Relaxed structures from a DFT study of the etch step (*N)3SiF + H2O(g) → (*N)2SiF(OH) + *NH (H2O breaking the Si-N back bond) on amorphous Si3N4 with 4.3 F and 4.3 NH per nm²

They can include metastable forms, forms that only their symmetry keeps from distorting, and reference structures, such as a clean host or a free molecule. Many lattices were held, and may come from another functional. Learned potentials proposed many of the starting structures, and made any amorphous part.

A slab (5 F, 20 H, 41 N, 1 O and 31 Si atoms), relaxed in r2SCAN+rVV10 with the first 39 atoms held:
98
Lattice="10.7284 0 0 0.5929 10.8538 0 0 0 25" pbc="T T F"
H 2.188 4.547 6
H 5.754 2.33 6.18
H 10.494 4.261 6.169
H 3.997 7.335 6.398
H 6.981 8.052 6.418
H 3.483 2.948 6.589
H 6.258 10.457 6.727
H 5.228 4.859 6.786
Si 1.007 4.577 6.898
H 1.956 8.568 7.009
H 10.335 1.802 7.179
N 3.734 6.919 7.282
Si 5.192 1.868 7.478
N 3.711 2.662 7.536
N 8.811 6.255 7.483
H 2.967 10.382 7.474
N 5.474 0.144 7.553
H 8.732 0.884 7.606
H 11.187 8.916 7.608
N 0.959 6.191 7.706
Si 7.428 7.49 7.714
N 8.138 0.096 7.828
Si 4.791 5.75 7.882
Si 2.231 7.385 7.867
N 10.335 8.554 8.019
N 1.193 3.546 8.275
Si 10.277 6.88 8.401
N 3.258 10.443 8.433
Si 10.619 2.415 8.501
N 6.178 6.616 8.522
Si 6.697 0.455 8.707
N 6.376 2.136 8.839
Si 2.889 3.427 8.774
Si 9.291 9.658 8.783
Si 8.696 4.95 8.914
N 7.897 8.588 8.904
N 9.094 3.269 8.985
N 3.942 4.813 9.137
N 2.371 7.853 9.543
Si 2.262 0.797 9.624
N 0.541 1.149 9.571
Si 3.479 9.264 9.638
Si 7.489 3.034 9.815
N 9.79 5.963 9.792
N 7.27 4.741 9.886
N 3.105 2.254 9.981
N 4.979 8.645 10.029
Si 6.639 8.919 10.034
Si 6.416 6.197 10.212
N 7.102 10.531 10.342
N 9.645 10.525 10.315
Si 3.919 5.084 10.828
N 3.4 10.553 10.827
Si 10.512 0.302 10.914
Si 1.961 7.043 11.094
N 7.046 7.584 11.076
N 5.004 6.286 11.238
N 2.284 5.318 11.259
N 7.763 2.451 11.421
Si 10.018 5.755 11.46
Si 8.423 10.351 11.511
Si 3.623 2.442 11.631
N 4.624 3.789 11.648
Si 4.693 7.942 11.629
N 0.943 9.72 11.648
N 11.099 7.066 11.716
N 10.481 4.124 11.843
N 3.024 7.981 12.132
N 4.735 1.263 12.216
Si 9.398 2.77 12.235
N 10.428 1.394 12.266
Si 1.43 4.197 12.341
Si 4.352 10.718 12.289
Si 10.633 8.565 12.396
N 8.954 8.875 12.376
Si 6.438 1.756 12.48
N 2.168 2.646 12.516
N 8.715 6.044 12.542
Si 7.918 7.524 12.507
H 4.949 4.075 12.567
N 5.253 9.271 12.629
Si 2.158 9.36 12.818
N 7.369 0.398 12.899
H 8.643 5.425 13.34
Si 1.166 1.388 13.382
N 2.922 10.839 13.354
H 5.447 9.102 13.61
F 6.28 2.783 13.691
F 8.928 3.068 13.737
F 1.446 4.973 13.742
H 7.796 10.676 13.714
F 7.039 7.587 13.844
N 0.879 8.713 13.865
H 1.036 7.911 14.466
H 0.623 10.128 14.506
F 0.889 2.441 14.578
O 0.126 0.283 14.687
H 9.986 0.686 14.808

A slab (5 F, 20 H, 41 N, 1 O and 31 Si atoms), relaxed in r2SCAN+rVV10 with the first 39 atoms held:
98
Lattice="10.7284 0 0 0.5929 10.8538 0 0 0 25" pbc="T T F"
H 2.188 4.547 6
H 5.754 2.33 6.18
H 10.494 4.261 6.169
H 3.997 7.335 6.398
H 6.981 8.052 6.418
H 3.483 2.948 6.589
H 6.258 10.457 6.727
H 5.228 4.859 6.786
Si 1.007 4.577 6.898
H 1.956 8.568 7.009
H 10.335 1.802 7.179
N 3.734 6.919 7.282
Si 5.192 1.868 7.478
N 3.711 2.662 7.536
N 8.811 6.255 7.483
H 2.967 10.382 7.474
N 5.474 0.144 7.553
H 8.732 0.884 7.606
H 11.187 8.916 7.608
N 0.959 6.191 7.706
Si 7.428 7.49 7.714
N 8.138 0.096 7.828
Si 4.791 5.75 7.882
Si 2.231 7.385 7.867
N 10.335 8.554 8.019
N 1.193 3.546 8.275
Si 10.277 6.88 8.401
N 3.258 10.443 8.433
Si 10.619 2.415 8.501
N 6.178 6.616 8.522
Si 6.697 0.455 8.707
N 6.376 2.136 8.839
Si 2.889 3.427 8.774
Si 9.291 9.658 8.783
Si 8.696 4.95 8.914
N 7.897 8.588 8.904
N 9.094 3.269 8.985
N 3.942 4.813 9.137
N 2.371 7.853 9.543
Si 2.256 0.788 9.641
N 0.538 1.153 9.584
Si 3.498 9.256 9.633
Si 7.462 3.055 9.801
N 9.804 5.967 9.794
N 7.268 4.752 9.858
N 3.063 2.272 10.007
N 5.001 8.633 10.017
Si 6.663 8.912 10.049
Si 6.436 6.205 10.205
N 9.666 10.437 10.303
N 7.121 10.532 10.349
Si 3.934 5.087 10.834
N 3.446 10.553 10.827
Si 10.487 0.299 10.899
Si 1.988 7.071 11.137
N 7.115 7.559 11.057
N 5.025 6.286 11.235
N 2.314 5.322 11.342
N 7.68 2.554 11.422
Si 10.066 5.79 11.458
Si 8.45 10.326 11.525
Si 3.686 2.442 11.604
N 4.676 3.789 11.615
Si 4.706 7.929 11.619
N 0.399 7.115 11.75
N 0.991 9.818 11.741
N 10.515 4.129 11.814
N 10.131 1.408 12.143
N 4.792 1.259 12.16
Si 9.302 2.875 12.192
N 3.056 8.027 12.151
Si 4.509 10.651 12.214
Si 1.436 4.164 12.385
N 8.991 8.877 12.425
Si 6.461 1.774 12.482
H 5.008 4.071 12.534
N 8.752 6.028 12.537
Si 7.96 7.515 12.509
Si 10.69 8.623 12.488
N 5.416 9.219 12.545
N 2.292 2.651 12.642
N 7.369 0.402 12.871
Si 2.211 9.431 12.905
H 10.315 1.062 13.081
H 8.736 5.452 13.369
N 3.244 10.725 13.441
H 5.569 9.082 13.54
F 6.274 2.747 13.731
F 8.91 3.178 13.71
F 1.375 4.837 13.836
F 7.075 7.536 13.844
H 8.026 10.816 13.777
Si 2.225 1.48 13.931
N 0.945 8.808 13.928
O 0.76 1.545 14.639
H 1.085 8.055 14.59
F 3.319 1.895 15.009
H 0.638 1.039 15.448

A slab (5 F, 20 H, 41 N, 1 O and 31 Si atoms), relaxed in r2SCAN+rVV10 with the first 39 atoms held:
98
Lattice="10.7284 0 0 0.5929 10.8538 0 0 0 25" pbc="T T F"
H 2.188 4.547 6
H 5.754 2.33 6.18
H 10.494 4.261 6.169
H 3.997 7.335 6.398
H 6.981 8.052 6.418
H 3.483 2.948 6.589
H 6.258 10.457 6.727
H 5.228 4.859 6.786
Si 1.007 4.577 6.898
H 1.956 8.568 7.009
H 10.335 1.802 7.179
N 3.734 6.919 7.282
Si 5.192 1.868 7.478
N 3.711 2.662 7.536
N 8.811 6.255 7.483
H 2.967 10.382 7.474
N 5.474 0.144 7.553
H 8.732 0.884 7.606
H 11.187 8.916 7.608
N 0.959 6.191 7.706
Si 7.428 7.49 7.714
N 8.138 0.096 7.828
Si 4.791 5.75 7.882
Si 2.231 7.385 7.867
N 10.335 8.554 8.019
N 1.193 3.546 8.275
Si 10.277 6.88 8.401
N 3.258 10.443 8.433
Si 10.619 2.415 8.501
N 6.178 6.616 8.522
Si 6.697 0.455 8.707
N 6.376 2.136 8.839
Si 2.889 3.427 8.774
Si 9.291 9.658 8.783
Si 8.696 4.95 8.914
N 7.897 8.588 8.904
N 9.094 3.269 8.985
N 3.942 4.813 9.137
N 2.371 7.853 9.543
Si 2.268 0.797 9.619
N 0.543 1.137 9.558
Si 3.485 9.261 9.635
Si 7.494 3.036 9.818
N 9.794 5.962 9.793
N 7.268 4.743 9.879
N 3.084 2.269 10.004
N 4.979 8.632 10.02
Si 6.636 8.919 10.036
Si 6.419 6.201 10.211
N 7.101 10.533 10.348
N 9.64 10.508 10.311
Si 3.929 5.092 10.827
N 3.429 10.561 10.81
Si 10.519 0.254 10.883
Si 1.965 7.065 11.106
N 7.047 7.584 11.076
N 5.009 6.289 11.24
N 2.302 5.335 11.279
N 7.791 2.471 11.424
Si 10.019 5.75 11.459
Si 8.42 10.316 11.523
Si 3.664 2.455 11.63
N 4.65 3.801 11.64
Si 4.697 7.942 11.638
N 0.961 9.681 11.614
N 11.109 7.045 11.746
N 10.499 4.11 11.83
N 3.028 7.996 12.144
N 4.751 1.268 12.216
N 10.477 1.357 12.245
Si 9.422 2.747 12.222
Si 1.432 4.244 12.344
Si 4.38 10.708 12.269
Si 10.642 8.558 12.416
N 8.971 8.842 12.354
Si 6.474 1.727 12.49
H 5.006 4.085 12.547
N 8.708 6.018 12.532
Si 7.926 7.509 12.506
N 2.21 2.71 12.567
N 5.259 9.274 12.613
Si 2.136 9.364 12.846
N 7.325 0.327 12.89
Si 1.271 1.398 13.191
H 8.631 5.401 13.331
N 2.922 10.847 13.308
H 5.694 9.18 13.522
F 6.331 2.761 13.693
F 8.993 3.012 13.739
H 7.826 0.166 13.778
F 1.403 4.937 13.784
F 7.036 7.568 13.831
N 0.854 8.79 13.879
H 0.983 8.054 14.564
F 0.774 1.762 14.658
H 10.375 10.158 14.82
O 9.673 10.766 15.117
H 9.538 0.745 15.281

A slab (5 F, 20 H, 41 N, 1 O and 31 Si atoms), relaxed in r2SCAN+rVV10 with the first 39 atoms held:
98
Lattice="10.7284 0 0 0.5929 10.8538 0 0 0 25" pbc="T T F"
H 2.188 4.547 6
H 5.754 2.33 6.18
H 10.494 4.261 6.169
H 3.997 7.335 6.398
H 6.981 8.052 6.418
H 3.483 2.948 6.589
H 6.258 10.457 6.727
H 5.228 4.859 6.786
Si 1.007 4.577 6.898
H 1.956 8.568 7.009
H 10.335 1.802 7.179
N 3.734 6.919 7.282
Si 5.192 1.868 7.478
N 3.711 2.662 7.536
N 8.811 6.255 7.483
H 2.967 10.382 7.474
N 5.474 0.144 7.553
H 8.732 0.884 7.606
H 11.187 8.916 7.608
N 0.959 6.191 7.706
Si 7.428 7.49 7.714
N 8.138 0.096 7.828
Si 4.791 5.75 7.882
Si 2.231 7.385 7.867
N 10.335 8.554 8.019
N 1.193 3.546 8.275
Si 10.277 6.88 8.401
N 3.258 10.443 8.433
Si 10.619 2.415 8.501
N 6.178 6.616 8.522
Si 6.697 0.455 8.707
N 6.376 2.136 8.839
Si 2.889 3.427 8.774
Si 9.291 9.658 8.783
Si 8.696 4.95 8.914
N 7.897 8.588 8.904
N 9.094 3.269 8.985
N 3.942 4.813 9.137
N 2.371 7.853 9.543
Si 2.267 0.798 9.617
N 0.543 1.141 9.562
Si 3.482 9.263 9.637
Si 7.492 3.036 9.818
N 9.796 5.959 9.793
N 7.269 4.742 9.882
N 3.087 2.266 9.999
N 4.98 8.645 10.032
Si 6.639 8.917 10.037
Si 6.416 6.2 10.211
N 7.103 10.532 10.345
N 9.642 10.518 10.312
Si 3.929 5.089 10.828
N 3.422 10.565 10.811
Si 10.524 0.258 10.892
Si 1.956 7.072 11.11
N 7.055 7.58 11.071
N 5.001 6.297 11.223
N 2.297 5.341 11.28
N 7.782 2.461 11.427
Si 10.015 5.758 11.462
Si 8.424 10.331 11.515
Si 3.663 2.461 11.625
Si 4.685 7.941 11.639
N 0.958 9.682 11.617
N 4.651 3.805 11.654
N 11.097 7.057 11.746
N 10.495 4.116 11.842
N 3.023 7.998 12.148
N 4.745 1.269 12.22
Si 9.419 2.746 12.239
N 10.477 1.362 12.256
Si 1.432 4.239 12.329
Si 4.374 10.707 12.265
Si 10.634 8.572 12.437
N 8.953 8.862 12.372
Si 6.458 1.758 12.492
N 8.708 6.03 12.539
Si 7.917 7.515 12.508
N 2.209 2.709 12.561
H 4.834 4.146 12.607
N 5.268 9.271 12.62
N 7.374 0.388 12.884
Si 2.126 9.365 12.858
Si 1.271 1.399 13.205
H 8.612 5.398 13.324
N 2.926 10.844 13.314
H 5.503 9.116 13.594
F 6.311 2.756 13.727
F 8.975 3.047 13.741
F 1.44 4.928 13.789
F 7.04 7.575 13.844
H 8.002 10.773 13.777
N 0.853 8.796 13.878
O 4.336 5.101 14.297
H 3.387 5.038 14.472
H 0.952 8.112 14.616
F 0.804 1.794 14.667
H 4.758 4.56 14.972

A slab (5 F, 20 H, 41 N, 1 O and 31 Si atoms), relaxed in r2SCAN+rVV10 with the first 39 atoms held:
98
Lattice="10.7284 0 0 0.5929 10.8538 0 0 0 25" pbc="T T F"
H 2.188 4.547 6
H 5.754 2.33 6.18
H 10.494 4.261 6.169
H 3.997 7.335 6.398
H 6.981 8.052 6.418
H 3.483 2.948 6.589
H 6.258 10.457 6.727
H 5.228 4.859 6.786
Si 1.007 4.577 6.898
H 1.956 8.568 7.009
H 10.335 1.802 7.179
N 3.734 6.919 7.282
Si 5.192 1.868 7.478
N 3.711 2.662 7.536
N 8.811 6.255 7.483
H 2.967 10.382 7.474
N 5.474 0.144 7.553
H 8.732 0.884 7.606
H 11.187 8.916 7.608
N 0.959 6.191 7.706
Si 7.428 7.49 7.714
N 8.138 0.096 7.828
Si 4.791 5.75 7.882
Si 2.231 7.385 7.867
N 10.335 8.554 8.019
N 1.193 3.546 8.275
Si 10.277 6.88 8.401
N 3.258 10.443 8.433
Si 10.619 2.415 8.501
N 6.178 6.616 8.522
Si 6.697 0.455 8.707
N 6.376 2.136 8.839
Si 2.889 3.427 8.774
Si 9.291 9.658 8.783
Si 8.696 4.95 8.914
N 7.897 8.588 8.904
N 9.094 3.269 8.985
N 3.942 4.813 9.137
N 2.371 7.853 9.543
Si 2.267 0.799 9.617
N 0.543 1.141 9.563
Si 3.482 9.263 9.638
Si 7.492 3.036 9.817
N 9.796 5.959 9.793
N 7.269 4.742 9.882
N 3.087 2.267 10
N 4.98 8.646 10.034
Si 6.639 8.917 10.037
Si 6.417 6.2 10.211
N 7.103 10.532 10.345
N 9.642 10.518 10.312
Si 3.929 5.09 10.828
N 3.422 10.565 10.811
Si 10.523 0.258 10.892
Si 1.955 7.072 11.109
N 7.055 7.58 11.071
N 5.001 6.298 11.222
N 2.296 5.341 11.279
N 7.782 2.46 11.426
Si 10.014 5.758 11.462
Si 8.424 10.332 11.515
Si 3.663 2.461 11.627
Si 4.684 7.94 11.64
N 0.957 9.682 11.617
N 4.65 3.806 11.655
N 11.096 7.058 11.746
N 10.494 4.116 11.841
N 3.021 7.998 12.147
N 4.745 1.268 12.22
Si 9.418 2.746 12.238
N 10.477 1.362 12.255
Si 1.43 4.239 12.328
Si 4.373 10.707 12.265
Si 10.632 8.572 12.437
N 8.952 8.863 12.372
Si 6.458 1.759 12.492
N 8.708 6.03 12.54
Si 7.916 7.515 12.508
N 2.208 2.709 12.562
H 4.841 4.149 12.605
N 5.266 9.27 12.622
N 7.376 0.391 12.885
Si 2.125 9.365 12.858
Si 1.27 1.399 13.205
H 8.607 5.395 13.321
N 2.925 10.844 13.314
H 5.496 9.113 13.598
F 6.31 2.761 13.722
F 8.976 3.048 13.741
F 1.436 4.93 13.787
F 7.039 7.574 13.845
H 7.988 10.766 13.773
N 0.852 8.796 13.879
O 4.316 5.202 14.277
H 3.366 5.119 14.436
H 0.952 8.11 14.615
F 0.802 1.792 14.666
H 4.736 4.714 14.994

A slab (5 F, 20 H, 41 N, 1 O and 31 Si atoms), relaxed in r2SCAN+rVV10 with the first 39 atoms held:
98
Lattice="10.7284 0 0 0.5929 10.8538 0 0 0 25" pbc="T T F"
H 2.188 4.547 6
H 5.754 2.33 6.18
H 10.494 4.261 6.169
H 3.997 7.335 6.398
H 6.981 8.052 6.418
H 3.483 2.948 6.589
H 6.258 10.457 6.727
H 5.228 4.859 6.786
Si 1.007 4.577 6.898
H 1.956 8.568 7.009
H 10.335 1.802 7.179
N 3.734 6.919 7.282
Si 5.192 1.868 7.478
N 3.711 2.662 7.536
N 8.811 6.255 7.483
H 2.967 10.382 7.474
N 5.474 0.144 7.553
H 8.732 0.884 7.606
H 11.187 8.916 7.608
N 0.959 6.191 7.706
Si 7.428 7.49 7.714
N 8.138 0.096 7.828
Si 4.791 5.75 7.882
Si 2.231 7.385 7.867
N 10.335 8.554 8.019
N 1.193 3.546 8.275
Si 10.277 6.88 8.401
N 3.258 10.443 8.433
Si 10.619 2.415 8.501
N 6.178 6.616 8.522
Si 6.697 0.455 8.707
N 6.376 2.136 8.839
Si 2.889 3.427 8.774
Si 9.291 9.658 8.783
Si 8.696 4.95 8.914
N 7.897 8.588 8.904
N 9.094 3.269 8.985
N 3.942 4.813 9.137
N 2.371 7.853 9.543
Si 2.268 0.797 9.619
N 0.543 1.136 9.558
Si 3.485 9.261 9.635
Si 7.494 3.036 9.818
N 9.794 5.961 9.793
N 7.268 4.742 9.878
N 3.084 2.269 10.003
N 4.979 8.632 10.024
Si 6.637 8.918 10.037
Si 6.42 6.201 10.211
N 7.1 10.532 10.349
N 9.64 10.506 10.311
Si 3.93 5.093 10.827
N 3.427 10.561 10.81
Si 10.519 0.254 10.884
Si 1.965 7.064 11.106
N 7.052 7.581 11.073
N 5.009 6.291 11.241
N 2.302 5.335 11.279
N 7.791 2.471 11.424
Si 10.019 5.749 11.459
Si 8.42 10.314 11.523
Si 3.663 2.455 11.63
N 4.65 3.801 11.64
Si 4.694 7.943 11.639
N 0.96 9.681 11.616
N 11.109 7.044 11.746
N 10.499 4.109 11.83
N 3.027 7.995 12.146
N 4.751 1.268 12.214
N 10.477 1.357 12.245
Si 9.422 2.746 12.222
Si 1.433 4.244 12.344
Si 4.38 10.708 12.267
Si 10.642 8.557 12.416
N 8.97 8.841 12.356
Si 6.474 1.726 12.489
H 5.005 4.085 12.548
N 8.708 6.017 12.532
Si 7.925 7.507 12.505
N 2.21 2.709 12.568
N 5.261 9.273 12.614
Si 2.135 9.364 12.848
N 7.324 0.327 12.888
Si 1.271 1.398 13.192
H 8.632 5.4 13.332
N 2.923 10.846 13.308
H 5.677 9.177 13.531
F 6.33 2.758 13.695
F 8.992 3.011 13.739
H 7.822 0.163 13.776
F 1.404 4.937 13.784
F 7.032 7.561 13.829
N 0.854 8.787 13.88
H 0.983 8.049 14.563
F 0.773 1.76 14.659
H 10.369 10.142 14.814
O 9.668 10.752 15.111
H 9.537 0.727 15.281

A slab (5 F, 20 H, 41 N, 1 O and 31 Si atoms), relaxed in r2SCAN+rVV10 with the first 39 atoms held:
98
Lattice="10.7284 0 0 0.5929 10.8538 0 0 0 25" pbc="T T F"
H 2.188 4.547 6
H 5.754 2.33 6.18
H 10.494 4.261 6.169
H 3.997 7.335 6.398
H 6.981 8.052 6.418
H 3.483 2.948 6.589
H 6.258 10.457 6.727
H 5.228 4.859 6.786
Si 1.007 4.577 6.898
H 1.956 8.568 7.009
H 10.335 1.802 7.179
N 3.734 6.919 7.282
Si 5.192 1.868 7.478
N 3.711 2.662 7.536
N 8.811 6.255 7.483
H 2.967 10.382 7.474
N 5.474 0.144 7.553
H 8.732 0.884 7.606
H 11.187 8.916 7.608
N 0.959 6.191 7.706
Si 7.428 7.49 7.714
N 8.138 0.096 7.828
Si 4.791 5.75 7.882
Si 2.231 7.385 7.867
N 10.335 8.554 8.019
N 1.193 3.546 8.275
Si 10.277 6.88 8.401
N 3.258 10.443 8.433
Si 10.619 2.415 8.501
N 6.178 6.616 8.522
Si 6.697 0.455 8.707
N 6.376 2.136 8.839
Si 2.889 3.427 8.774
Si 9.291 9.658 8.783
Si 8.696 4.95 8.914
N 7.897 8.588 8.904
N 9.094 3.269 8.985
N 3.942 4.813 9.137
N 2.371 7.853 9.543
Si 2.257 0.788 9.641
N 0.538 1.156 9.587
Si 3.497 9.256 9.634
Si 7.463 3.054 9.802
N 9.804 5.966 9.793
N 7.267 4.752 9.858
N 3.066 2.271 10.005
N 5 8.634 10.018
Si 6.662 8.911 10.048
Si 6.435 6.205 10.205
N 9.666 10.438 10.302
N 7.121 10.531 10.349
Si 3.936 5.087 10.834
N 3.446 10.554 10.827
Si 10.489 0.297 10.9
Si 1.989 7.072 11.138
N 7.113 7.559 11.057
N 5.025 6.287 11.235
N 2.317 5.322 11.344
N 7.685 2.552 11.424
Si 10.067 5.785 11.456
Si 8.45 10.322 11.522
Si 3.694 2.441 11.6
N 4.684 3.789 11.609
Si 4.705 7.931 11.621
N 0.399 7.11 11.748
N 0.989 9.813 11.74
N 10.518 4.125 11.812
N 4.796 1.257 12.161
N 10.146 1.406 12.15
Si 9.31 2.871 12.194
N 3.055 8.029 12.152
Si 4.504 10.653 12.216
Si 1.44 4.162 12.384
N 8.991 8.873 12.421
Si 6.466 1.771 12.482
H 5.017 4.069 12.528
N 8.752 6.025 12.534
Si 7.96 7.511 12.507
Si 10.69 8.618 12.487
N 5.412 9.221 12.55
N 2.303 2.653 12.636
N 7.378 0.401 12.871
Si 2.205 9.432 12.91
H 10.246 1.019 13.084
H 8.732 5.446 13.365
N 3.234 10.734 13.438
H 5.562 9.083 13.544
F 6.277 2.742 13.733
F 8.912 3.174 13.712
F 1.376 4.829 13.838
F 7.076 7.532 13.843
H 8.025 10.807 13.773
Si 2.215 1.489 13.93
N 0.941 8.802 13.925
O 0.75 1.566 14.635
H 1.078 8.058 14.598
F 3.294 1.898 15.027
H 0.709 1.429 15.584

A slab (5 F, 20 H, 41 N, 1 O and 31 Si atoms), relaxed in r2SCAN+rVV10 with the first 39 atoms held:
98
Lattice="10.7284 0 0 0.5929 10.8538 0 0 0 25" pbc="T T F"
H 2.188 4.547 6
H 5.754 2.33 6.18
H 10.494 4.26 6.169
H 3.997 7.335 6.398
H 6.981 8.052 6.418
H 3.483 2.948 6.589
H 6.258 10.457 6.727
H 5.228 4.858 6.786
Si 1.007 4.578 6.898
H 1.956 8.568 7.009
H 10.335 1.802 7.178
N 3.734 6.919 7.282
Si 5.192 1.868 7.478
N 3.711 2.662 7.536
N 8.811 6.255 7.483
H 2.967 10.382 7.474
N 5.474 0.144 7.553
H 8.732 0.884 7.606
H 11.187 8.916 7.608
N 0.959 6.191 7.706
Si 7.428 7.49 7.714
N 8.138 0.096 7.828
Si 4.791 5.75 7.882
Si 2.231 7.385 7.867
N 10.335 8.554 8.019
N 1.193 3.546 8.276
Si 10.277 6.88 8.401
N 3.258 10.443 8.433
Si 10.619 2.415 8.501
N 6.178 6.616 8.522
Si 6.696 0.455 8.708
N 6.376 2.136 8.84
Si 2.89 3.427 8.774
Si 9.291 9.658 8.783
Si 8.696 4.95 8.914
N 7.897 8.588 8.904
N 9.094 3.269 8.985
N 3.942 4.813 9.137
N 2.371 7.853 9.543
Si 2.257 0.788 9.64
N 0.538 1.156 9.587
Si 3.497 9.257 9.634
Si 7.463 3.055 9.802
N 9.804 5.966 9.793
N 7.267 4.752 9.857
N 3.066 2.271 10.005
N 5 8.634 10.018
Si 6.662 8.912 10.049
Si 6.436 6.205 10.205
N 9.666 10.437 10.302
N 7.121 10.532 10.35
Si 3.936 5.087 10.834
N 3.446 10.553 10.827
Si 10.488 0.297 10.899
Si 1.989 7.071 11.137
N 7.114 7.559 11.057
N 5.025 6.287 11.235
N 2.316 5.322 11.343
N 7.683 2.554 11.424
Si 10.066 5.787 11.457
Si 8.45 10.322 11.523
Si 3.692 2.441 11.6
N 4.682 3.789 11.611
Si 4.706 7.931 11.62
N 0.399 7.111 11.748
N 0.99 9.814 11.74
N 10.517 4.126 11.813
N 10.14 1.406 12.149
N 4.794 1.258 12.16
Si 9.307 2.872 12.194
N 3.056 8.029 12.151
Si 4.505 10.653 12.215
Si 1.439 4.162 12.383
N 8.992 8.874 12.423
Si 6.465 1.772 12.482
H 5.014 4.07 12.529
N 8.752 6.026 12.535
Si 7.96 7.512 12.508
Si 10.69 8.619 12.487
N 5.412 9.221 12.549
N 2.299 2.652 12.635
N 7.374 0.4 12.87
Si 2.207 9.432 12.909
H 10.265 1.029 13.084
H 8.733 5.448 13.366
N 3.236 10.732 13.439
H 5.562 9.084 13.544
F 6.276 2.742 13.733
F 8.912 3.174 13.712
F 1.377 4.831 13.837
F 7.076 7.534 13.844
H 8.037 10.818 13.777
Si 2.215 1.487 13.928
N 0.943 8.802 13.926
O 0.748 1.565 14.63
H 1.081 8.057 14.597
F 3.294 1.897 15.025
H 0.692 1.35 15.564
